Relaxed surfaces of CsTa5W4Si18N36 (P-6)

Miller indices refer to the conventional cell with roughly a = 8.8 Å, c = 13.1 Å. A slab's termination, or an adsorbate's site, needn't be the most stable one. Unless it was free, the lattice is the bulk crystal's, which may come from another functional.

A (0001) slab with O added as an adsorbate (2 Cs, 72 N, 1 O, 36 Si, 10 Ta and 8 W atoms), relaxed in RPBE with the first 73 atoms held:
129
Lattice="8.871 0 0 0 15.365 0 0 0 29.8529" pbc="T T F"
Cs 4.436 12.793 7.321
N 1.479 0.849 10.134
N 7.391 0.848 10.134
N 0.001 3.413 10.127
N 2.956 3.409 10.145
N 5.912 3.413 10.145
N 1.478 5.978 10.13
N 4.436 5.977 10.136
N 7.392 5.976 10.13
N 2.958 8.541 10.14
N 5.912 8.542 10.14
N 4.436 11.11 10.133
N 0.001 13.657 10.138
N 2.967 13.65 10.13
N 5.904 13.651 10.13
N 4.438 0.843 10.15
N 0.002 8.542 10.153
N 1.482 11.106 10.158
N 7.386 11.101 10.158
Si 1.477 4.269 10.647
Si 7.394 4.269 10.647
Si 0 1.71 10.658
Si 2.953 1.706 10.673
Si 5.92 1.71 10.673
Si 4.433 4.271 10.664
Si 0 6.826 10.651
Si 2.957 6.826 10.659
Si 5.914 6.827 10.66
Si 1.482 9.387 10.683
Si 4.435 9.381 10.678
Si 7.391 9.384 10.683
Si 2.951 11.948 10.709
Si 5.92 11.947 10.709
Si 8.869 11.956 10.692
Si 1.474 14.517 10.676
Si 4.436 14.519 10.704
Si 7.398 14.517 10.676
N 2.958 1.673 12.415
N 5.938 1.715 12.414
N 8.854 1.714 12.403
N 1.476 4.29 12.398
N 4.411 4.282 12.409
N 7.412 4.259 12.398
N 2.956 6.813 12.406
N 5.931 6.842 12.406
N 8.854 6.819 12.402
N 1.505 9.409 12.423
N 4.419 9.41 12.417
N 7.39 9.367 12.423
N 2.982 11.945 12.436
N 5.906 11.975 12.436
N 8.847 11.967 12.429
N 1.502 14.514 12.414
N 4.418 14.49 12.432
N 7.386 14.486 12.414
Ta 0 0 13.677
Ta 1.463 2.574 13.662
Ta 4.435 2.561 13.669
W 7.404 2.571 13.663
W 0 5.122 13.653
W 2.942 5.126 13.662
Ta 5.934 5.128 13.661
Ta 1.474 7.662 13.668
Ta 4.435 7.683 13.676
W 7.396 7.668 13.669
Ta 0 10.243 13.684
W 2.968 10.254 13.69
Ta 5.898 10.257 13.691
Ta 1.498 12.811 13.692
W 4.435 12.804 13.7
W 7.378 12.809 13.691
Ta 5.91 15.345 13.685
W 2.96 15.35 13.684
N 5.96 6.867 14.771
N 2.957 1.68 14.922
N 5.938 1.731 14.926
N 8.855 1.721 14.926
N 1.47 4.293 14.918
N 4.4 4.298 14.924
N 7.421 4.263 14.919
N 2.959 6.795 14.934
N 8.854 6.806 14.92
N 1.502 9.391 14.937
N 4.423 9.408 14.947
N 7.387 9.355 14.938
N 2.975 11.943 14.95
N 8.843 11.961 14.939
N 1.497 14.523 14.941
N 4.419 14.501 14.949
N 7.391 14.494 14.942
N 5.913 11.969 14.952
Si 2.955 1.713 16.676
Si 5.916 1.72 16.679
Si 8.869 1.714 16.681
Si 1.476 4.274 16.675
Si 4.44 4.31 16.69
Si 7.383 4.3 16.682
Si 2.984 6.819 16.7
Si 8.839 6.816 16.673
Si 1.48 9.377 16.69
Si 4.452 9.361 16.713
Si 7.363 9.351 16.701
Si 2.959 11.943 16.709
Si 5.911 11.943 16.712
Si 8.863 11.943 16.692
Si 1.477 14.511 16.697
Si 4.434 14.511 16.706
Si 7.391 14.512 16.698
N 1.476 0.859 17.195
N 4.438 0.861 17.188
N 7.391 0.859 17.198
N 2.954 3.419 17.172
N 5.913 3.43 17.18
N 8.868 3.421 17.191
N 1.469 5.978 17.191
N 2.956 8.526 17.205
N 8.867 8.519 17.197
N 1.474 11.089 17.197
N 4.433 11.09 17.209
N 7.389 11.082 17.192
N -0.001 13.655 17.205
N 2.955 13.655 17.212
N 5.912 13.658 17.214
N 4.416 5.97 17.273
N 7.414 5.961 17.259
N 5.905 8.54 17.264
Si 5.903 6.826 17.924
O 6.002 6.793 19.499
Cs 8.362 6.107 20.569

A (0001) slab with O added as an adsorbate (2 Cs, 72 N, 1 O, 36 Si, 10 Ta and 8 W atoms), relaxed in RPBE with the first 73 atoms held:
129
Lattice="8.871 0 0 0 15.365 0 0 0 29.8529" pbc="T T F"
Cs 4.436 12.793 7.321
N 1.479 0.849 10.134
N 7.391 0.848 10.134
N 0.001 3.413 10.127
N 2.956 3.409 10.145
N 5.912 3.413 10.145
N 1.478 5.978 10.13
N 4.436 5.977 10.136
N 7.392 5.976 10.13
N 2.958 8.541 10.14
N 5.912 8.542 10.14
N 4.436 11.11 10.133
N 0.001 13.657 10.138
N 2.967 13.65 10.13
N 5.904 13.651 10.13
N 4.438 0.843 10.15
N 0.002 8.542 10.153
N 1.482 11.106 10.158
N 7.386 11.101 10.158
Si 1.477 4.269 10.647
Si 7.394 4.269 10.647
Si 0 1.71 10.658
Si 2.953 1.706 10.673
Si 5.92 1.71 10.673
Si 4.433 4.271 10.664
Si 0 6.826 10.651
Si 2.957 6.826 10.659
Si 5.914 6.827 10.66
Si 1.482 9.387 10.683
Si 4.435 9.381 10.678
Si 7.391 9.384 10.683
Si 2.951 11.948 10.709
Si 5.92 11.947 10.709
Si 8.869 11.956 10.692
Si 1.474 14.517 10.676
Si 4.436 14.519 10.704
Si 7.398 14.517 10.676
N 2.958 1.673 12.415
N 5.938 1.715 12.414
N 8.854 1.714 12.403
N 1.476 4.29 12.398
N 4.411 4.282 12.409
N 7.412 4.259 12.398
N 2.956 6.813 12.406
N 5.931 6.842 12.406
N 8.854 6.819 12.402
N 1.505 9.409 12.423
N 4.419 9.41 12.417
N 7.39 9.367 12.423
N 2.982 11.945 12.436
N 5.906 11.975 12.436
N 8.847 11.967 12.429
N 1.502 14.514 12.414
N 4.418 14.49 12.432
N 7.386 14.486 12.414
Ta 0 0 13.677
Ta 1.463 2.574 13.662
Ta 4.435 2.561 13.669
W 7.404 2.571 13.663
W 0 5.122 13.653
W 2.942 5.126 13.662
Ta 5.934 5.128 13.661
Ta 1.474 7.662 13.668
Ta 4.435 7.683 13.676
W 7.396 7.668 13.669
Ta 0 10.243 13.684
W 2.968 10.254 13.69
Ta 5.898 10.257 13.691
Ta 1.498 12.811 13.692
W 4.435 12.804 13.7
W 7.378 12.809 13.691
Ta 5.91 15.345 13.685
W 2.96 15.35 13.684
N 4.344 4.299 14.758
N 2.944 1.683 14.928
N 5.947 1.738 14.928
N 8.857 1.722 14.926
N 1.47 4.28 14.924
N 7.407 4.252 14.916
N 2.961 6.812 14.933
N 5.923 6.836 14.932
N 8.856 6.805 14.928
N 1.507 9.401 14.931
N 4.419 9.399 14.943
N 7.395 9.351 14.93
N 8.839 11.963 14.939
N 1.498 14.519 14.94
N 7.392 14.495 14.942
N 2.976 11.942 14.952
N 5.912 11.972 14.952
N 4.42 14.505 14.95
Si 0.006 1.713 16.679
Si 2.968 1.741 16.693
Si 5.914 1.74 16.683
Si 1.511 4.264 16.691
Si 7.374 4.259 16.674
Si 0.002 6.813 16.687
Si 2.977 6.796 16.699
Si 5.891 6.796 16.698
Si 1.487 9.378 16.685
Si 4.435 9.379 16.7
Si 7.389 9.373 16.684
Si 2.96 11.949 16.71
Si 5.913 11.949 16.71
Si 8.869 11.949 16.693
Si 1.482 14.518 16.695
Si 4.437 14.519 16.707
Si 7.395 14.515 16.695
N 1.482 0.86 17.193
N 4.444 0.867 17.192
N 7.396 0.858 17.199
N 0.003 3.42 17.189
N 2.948 3.412 17.244
N 1.48 5.968 17.198
N 7.39 5.961 17.199
N 0.004 8.523 17.185
N 2.958 8.523 17.194
N 5.915 8.523 17.193
N 1.478 11.092 17.196
N 4.437 11.092 17.216
N 7.392 11.086 17.196
N 0.003 13.658 17.205
N 2.959 13.66 17.215
N 5.915 13.661 17.216
N 5.949 3.405 17.258
N 4.436 5.979 17.251
Si 4.433 4.268 17.91
O 4.512 4.226 19.485
Cs 6.839 3.446 20.566

A (0001) slab (2 Cs, 72 N, 36 Si, 10 Ta and 8 W atoms), relaxed in RPBE with the first 73 atoms held:
128
Lattice="8.871 0 0 0 15.365 0 0 0 29.8529" pbc="T T F"
Cs 4.436 12.793 7.321
N 1.479 0.849 10.134
N 7.391 0.848 10.134
N 0.001 3.413 10.127
N 2.956 3.409 10.145
N 5.912 3.413 10.145
N 1.478 5.978 10.13
N 4.436 5.977 10.136
N 7.392 5.976 10.13
N 2.958 8.541 10.14
N 5.912 8.542 10.14
N 4.436 11.11 10.133
N 0.001 13.657 10.138
N 2.967 13.65 10.13
N 5.904 13.651 10.13
N 4.438 0.843 10.15
N 0.002 8.542 10.153
N 1.482 11.106 10.158
N 7.386 11.101 10.158
Si 1.477 4.269 10.647
Si 7.394 4.269 10.647
Si 0 1.71 10.658
Si 2.953 1.706 10.673
Si 5.92 1.71 10.673
Si 4.433 4.271 10.664
Si 0 6.826 10.651
Si 2.957 6.826 10.659
Si 5.914 6.827 10.66
Si 1.482 9.387 10.683
Si 4.435 9.381 10.678
Si 7.391 9.384 10.683
Si 2.951 11.948 10.709
Si 5.92 11.947 10.709
Si 8.869 11.956 10.692
Si 1.474 14.517 10.676
Si 4.436 14.519 10.704
Si 7.398 14.517 10.676
N 2.958 1.673 12.415
N 5.938 1.715 12.414
N 8.854 1.714 12.403
N 1.476 4.29 12.398
N 4.411 4.282 12.409
N 7.412 4.259 12.398
N 2.956 6.813 12.406
N 5.931 6.842 12.406
N 8.854 6.819 12.402
N 1.505 9.409 12.423
N 4.419 9.41 12.417
N 7.39 9.367 12.423
N 2.982 11.945 12.436
N 5.906 11.975 12.436
N 8.847 11.967 12.429
N 1.502 14.514 12.414
N 4.418 14.49 12.432
N 7.386 14.486 12.414
Ta 0 0 13.677
Ta 1.463 2.574 13.662
Ta 4.435 2.561 13.669
W 7.404 2.571 13.663
W 0 5.122 13.653
W 2.942 5.126 13.662
Ta 5.934 5.128 13.661
Ta 1.474 7.662 13.668
Ta 4.435 7.683 13.676
W 7.396 7.668 13.669
Ta 0 10.243 13.684
W 2.968 10.254 13.69
Ta 5.898 10.257 13.691
Ta 1.498 12.811 13.692
W 4.435 12.804 13.7
W 7.378 12.809 13.691
Ta 5.91 15.345 13.685
W 2.96 15.35 13.684
N 2.954 1.686 14.93
N 5.942 1.727 14.93
N 8.854 1.728 14.936
N 1.471 4.293 14.917
N 4.41 4.285 14.924
N 7.418 4.264 14.917
N 2.95 6.804 14.939
N 5.937 6.831 14.939
N 8.853 6.808 14.922
N 1.504 9.398 14.939
N 7.393 9.357 14.939
N 8.845 11.965 14.944
N 1.496 14.524 14.947
N 7.392 14.497 14.948
N 4.418 9.397 14.95
N 2.977 11.943 14.956
N 5.912 11.972 14.955
N 4.418 14.502 14.951
Si 1.485 4.266 16.644
Si 7.386 4.267 16.644
Si 0 6.838 16.649
Si 0 1.7 16.676
Si 2.956 1.702 16.67
Si 5.917 1.706 16.67
Si 4.433 4.275 16.661
Si 2.962 6.835 16.677
Si 5.909 6.836 16.678
Si 1.484 9.393 16.68
Si 4.435 9.393 16.695
Si 7.389 9.39 16.68
Si 2.959 11.952 16.707
Si 5.912 11.953 16.707
Si 8.869 11.954 16.689
Si 1.478 14.51 16.694
Si 4.435 14.51 16.702
Si 7.393 14.51 16.694
N 1.477 0.861 17.213
N 4.438 0.86 17.2
N 7.394 0.859 17.213
N 0.001 3.429 17.22
N 2.951 3.42 17.195
N 5.918 3.424 17.195
N 1.469 5.969 17.224
N 4.436 5.976 17.215
N 7.402 5.969 17.224
N 0.003 8.526 17.203
N 2.956 8.531 17.219
N 5.915 8.533 17.219
N 1.477 11.096 17.208
N 4.436 11.096 17.226
N 7.392 11.092 17.208
N 0.001 13.66 17.217
N 2.956 13.66 17.223
N 5.913 13.661 17.223
Cs 0.005 5.089 20.03
